Relaxed surfaces of RhTe (P63/mmc)

Miller indices refer to the conventional cell with roughly a = 4.0 Å, c = 5.7 Å. A slab's termination, or an adsorbate's site, needn't be the most stable one. Unless it was free, the lattice is the bulk crystal's, which may come from another functional.

A (10-11) slab (20 Rh and 20 Te atoms), relaxed in r2SCAN+rVV10 with the first 18 atoms held:
40
Lattice="4.0049 0 0 0 13.3182 0 0 0 29.1438" pbc="T T F"
Rh 2.002 0.62 11.611
Rh 0 7.279 11.611
Te 2.002 5.464 11.858
Te 0 12.123 11.858
Rh 2.002 3.046 13.092
Rh 0 9.705 13.092
Te 2.002 0.629 14.325
Te 0 7.288 14.325
Rh 2.002 5.473 14.572
Rh 0 12.132 14.572
Te 0 3.657 14.819
Te 2.002 10.316 14.819
Rh 0 1.24 16.052
Rh 2.002 7.899 16.052
Te 2.002 5.481 17.286
Te 0 12.141 17.286
Rh 0 3.666 17.533
Rh 2.002 10.325 17.533
Te 2.002 0.811 7.975
Te 2.002 4.232 8.356
Te 0 10.76 8.41
Rh 0 2.513 8.758
Te 0 7.3 8.841
Rh 2.002 9.009 8.933
Rh 0 13.2 9.407
Rh 0 4.91 10.126
Rh 2.002 11.411 10.328
Te 0 2.45 11.324
Te 2.002 9.061 11.46
Te 2.002 1.884 17.684
Te 0 8.495 17.819
Rh 2.002 12.852 18.816
Rh 0 6.035 19.018
Rh 0 11.063 19.737
Rh 2.002 1.936 20.21
Te 0 3.646 20.302
Rh 0 8.433 20.386
Te 0 0.186 20.734
Te 2.002 6.713 20.788
Te 2.002 10.135 21.169

A (10-11) slab (10 Rh and 10 Te atoms), relaxed in r2SCAN+rVV10 with the first 8 atoms held:
20
Lattice="4.0049 0 0 2.0024 6.6591 0 0 0 27.9102" pbc="T T F"
Te 4.005 2.435 11.364
Rh 2.002 0.62 11.611
Te 2.002 5.464 11.858
Rh 2.002 3.046 13.092
Te 2.002 0.629 14.325
Rh 2.002 5.473 14.572
Te 4.005 3.657 14.819
Rh 4.005 1.24 16.052
Rh 2.002 6.444 7.661
Te 2.002 4.029 8.284
Rh 4.005 2.359 8.8
Te 2.002 0.607 8.905
Rh 4.005 4.81 10.129
Te 2.002 5.48 17.338
Rh 4.005 3.612 17.623
Te 2.002 1.827 17.685
Rh 4.005 6.157 19.002
Rh 2.002 2.092 20.168
Te 4.005 3.785 20.373
Te 4.005 0.339 20.722

A (20-21) slab (28 Rh and 28 Te atoms), relaxed in r2SCAN+rVV10 with the first 18 atoms held:
56
Lattice="4.0049 0 0 0 23.7729 0 0 0 25.9509" pbc="T T F"
Rh 2.002 1.707 11.317
Rh 0 13.593 11.317
Te 0 0.01 12.008
Te 2.002 11.896 12.008
Rh 2.002 4.425 12.146
Rh 0 16.312 12.146
Te 0 8.84 12.284
Te 2.002 20.727 12.284
Rh 2.002 7.144 12.975
Rh 0 19.03 12.975
Te 0 5.447 13.667
Te 2.002 17.334 13.667
Rh 2.002 9.862 13.805
Rh 0 21.749 13.805
Te 2.002 2.391 13.943
Te 0 14.278 13.943
Rh 0 0.695 14.634
Rh 2.002 12.581 14.634
Te 2.002 4.585 7.363
Te 0 16.179 7.476
Te 2.002 1.062 7.71
Rh 0 2.913 8.016
Rh 2.002 14.533 8.353
Te 0 12.843 8.627
Te 0 21.672 8.929
Rh 0 5.452 9.016
Te 2.002 9.712 8.95
Rh 2.002 17.246 9.024
Rh 0 0.529 9.356
Rh 0 8.11 9.809
Rh 2.002 20.043 9.776
Te 0 18.359 10.304
Te 2.002 6.468 10.357
Rh 0 10.832 10.497
Te 0 3.299 10.557
Rh 2.002 22.704 10.624
Te 2.002 15.276 10.74
Te 0 10.898 15.211
Rh 0 3.47 15.327
Te 2.002 22.875 15.394
Rh 2.002 15.342 15.453
Te 2.002 7.815 15.647
Te 0 19.706 15.594
Rh 2.002 18.064 16.142
Rh 0 6.131 16.175
Rh 2.002 1.872 16.595
Rh 0 8.928 16.927
Rh 2.002 20.722 16.935
Te 2.002 4.502 17.022
Te 0 16.462 17.001
Te 2.002 13.331 17.324
Rh 0 11.641 17.598
Rh 2.002 23.261 17.935
Te 0 1.339 18.241
Te 2.002 9.995 18.475
Te 0 21.589 18.588

A (11-20) slab (14 Rh and 14 Te atoms), relaxed in r2SCAN+rVV10:
28
Lattice="5.6846 0 0 0 6.9367 0 0 0 26.3547" pbc="T T F"
Te 5.105 2.034 6.924
Te 2.262 4.871 6.924
Rh 3.314 0.227 7.63
Rh 0.472 6.679 7.63
Rh 3.551 3.196 8.691
Rh 0.709 3.709 8.691
Te 1.668 1.335 9.218
Te 4.51 5.57 9.218
Te 4.273 2.272 11.146
Te 1.431 4.633 11.146
Rh 0.01 6.907 11.237
Rh 2.852 6.935 11.237
Te 1.415 1.156 13.15
Rh 2.837 3.453 13.15
Rh 5.679 3.453 13.15
Te 4.258 5.749 13.15
Rh 2.821 6.907 15.063
Rh 5.663 6.935 15.063
Te 4.242 2.272 15.154
Te 1.4 4.633 15.154
Te 1.163 1.335 17.082
Te 4.005 5.57 17.082
Rh 4.964 3.196 17.609
Rh 2.122 3.709 17.609
Rh 5.201 0.227 18.671
Rh 2.359 6.679 18.671
Te 3.411 2.034 19.376
Te 0.568 4.871 19.376

A (10-10) slab (8 Rh and 8 Te atoms), relaxed in r2SCAN+rVV10:
16
Lattice="4.0049 0 0 0 5.6846 0 0 0 27.0572" pbc="T T F"
Te 0 4.263 7.269
Rh 2.002 2.872 8.496
Rh 2.002 5.655 8.496
Te 0 1.421 9.447
Te 2.002 4.263 10.695
Rh 0 0.001 11.803
Rh 0 2.841 11.803
Te 2.002 1.421 12.944
Te 0 4.263 14.113
Rh 2.002 2.843 15.254
Rh 2.002 5.684 15.254
Te 0 1.421 16.363
Te 2.002 4.263 17.61
Rh 0 0.03 18.561
Rh 0 2.812 18.561
Te 2.002 1.421 19.789
